Relaxed structures: VB

Films of VB with (110) faces were cut to different thicknesses. Each has the bulk's composition, and bare surfaces. The in-plane lattice was held at the bulk's, and all atoms relaxed.

The (110) surface of VB (I41/amd), 4.2 Å film, relaxed in r2SCAN (VASP):
16
Lattice="4.2301 0 0 -2.1151 8.0329 0 0 0 16.1578" pbc="T T F"
V 3.214 0.769 6.632
B 1.049 1.435 6.558
B 1.066 6.598 6.558
V -1.099 7.264 6.632
B 2.126 2.511 7.42
B -0.01 5.522 7.42
V 0.005 3.182 7.529
V 2.11 4.851 7.529
V 1.053 0.835 8.629
V 1.062 7.198 8.629
B 3.162 1.506 8.738
B -1.047 6.527 8.738
V 2.074 3.248 9.526
V 0.041 4.785 9.526
B 0.008 2.582 9.6
B 2.107 5.451 9.6

The (110) surface of VB (I41/amd), 4.2 Å film, relaxed in PBEsol (VASP):
16
Lattice="4.2104 0 0 -2.1052 7.9965 0 0 0 16.1578" pbc="T T F"
V 3.199 0.765 6.635
B 1.043 1.433 6.568
B 1.062 6.563 6.568
V -1.094 7.232 6.635
B 2.116 2.497 7.44
B -0.011 5.499 7.44
V 0.007 3.171 7.536
V 2.098 4.825 7.536
V 1.045 0.827 8.622
V 1.06 7.17 8.622
B 3.147 1.501 8.718
B -1.041 6.496 8.718
V 2.064 3.233 9.523
V 0.042 4.763 9.523
B 0.009 2.565 9.59
B 2.096 5.431 9.59

The (110) surface of VB (I41/amd), 5.3 Å film, relaxed in r2SCAN (VASP):
20
Lattice="4.2301 0 0 -2.1151 8.0329 0 0 0 17.2104" pbc="T T F"
V 3.221 0.789 6.547
B 1.057 1.453 6.532
B 1.058 6.58 6.532
V -1.106 7.244 6.547
B 2.138 2.521 7.423
B -0.023 5.512 7.423
V 0.023 3.188 7.617
V 2.092 4.845 7.617
V 1.058 0.802 8.605
B 3.173 1.518 8.605
B -1.058 6.515 8.605
V 1.058 7.231 8.605
V 2.092 3.188 9.593
V 0.023 4.845 9.593
B -0.023 2.521 9.788
B 2.138 5.512 9.788
V 3.124 0.789 10.663
B 1.058 1.453 10.678
B 1.057 6.58 10.678
V -1.009 7.244 10.663

The (110) surface of VB (I41/amd), 5.3 Å film, relaxed in PBEsol (VASP):
20
Lattice="4.2104 0 0 -2.1052 7.9965 0 0 0 17.2104" pbc="T T F"
B 1.049 1.452 6.546
B 1.056 6.545 6.546
V 3.205 0.785 6.558
V -1.1 7.211 6.558
B 2.128 2.51 7.44
B -0.023 5.487 7.44
V 0.022 3.171 7.625
V 2.083 4.826 7.625
V 1.053 0.795 8.605
B 3.158 1.508 8.605
B -1.053 6.488 8.605
V 1.053 7.202 8.605
V 2.083 3.171 9.586
V 0.022 4.826 9.586
B -0.023 2.51 9.77
B 2.128 5.487 9.77
V 3.111 0.785 10.653
B 1.056 1.452 10.665
B 1.049 6.545 10.665
V -1.005 7.211 10.653

The (110) surface of VB (I41/amd), 6.3 Å film, relaxed in r2SCAN (VASP):
24
Lattice="4.2301 0 0 -2.1151 8.0329 0 0 0 18.2631" pbc="T T F"
B 1.06 1.444 6.547
B 1.055 6.589 6.547
V 3.223 0.781 6.575
V -1.108 7.252 6.575
B 2.134 2.532 7.404
B -0.019 5.501 7.404
V 0.017 3.18 7.564
V 2.098 4.853 7.564
B 3.174 1.519 8.608
B -1.058 6.514 8.608
V 1.061 0.802 8.651
V 1.054 7.231 8.651
V 2.112 3.215 9.612
V 0.003 4.818 9.612
B -0.001 2.497 9.655
B 2.116 5.535 9.655
V 3.156 0.837 10.699
V -1.041 7.196 10.699
B 1.039 1.484 10.859
B 1.076 6.548 10.859
B 2.113 2.573 11.717
V -0.051 3.235 11.688
V 2.166 4.798 11.688
B 0.002 5.46 11.717

The (110) surface of VB (I41/amd), 6.3 Å film, relaxed in PBEsol (VASP):
24
Lattice="4.2104 0 0 -2.1052 7.9965 0 0 0 18.2631" pbc="T T F"
V 3.209 0.779 6.586
B 1.052 1.442 6.562
B 1.054 6.554 6.562
V -1.104 7.217 6.586
B 2.123 2.522 7.422
B -0.018 5.475 7.422
V 0.016 3.164 7.575
V 2.089 4.832 7.575
B 3.158 1.51 8.61
B -1.053 6.487 8.61
V 1.056 0.798 8.653
V 1.049 7.199 8.653
V 2.102 3.201 9.61
V 0.004 4.796 9.61
B 0 2.488 9.653
B 2.105 5.508 9.653
V 3.141 0.834 10.688
V -1.036 7.163 10.688
B 1.035 1.476 10.842
B 1.071 6.52 10.842
B 2.106 2.556 11.701
V -0.051 3.219 11.677
V 2.156 4.777 11.677
B -0.001 5.441 11.701
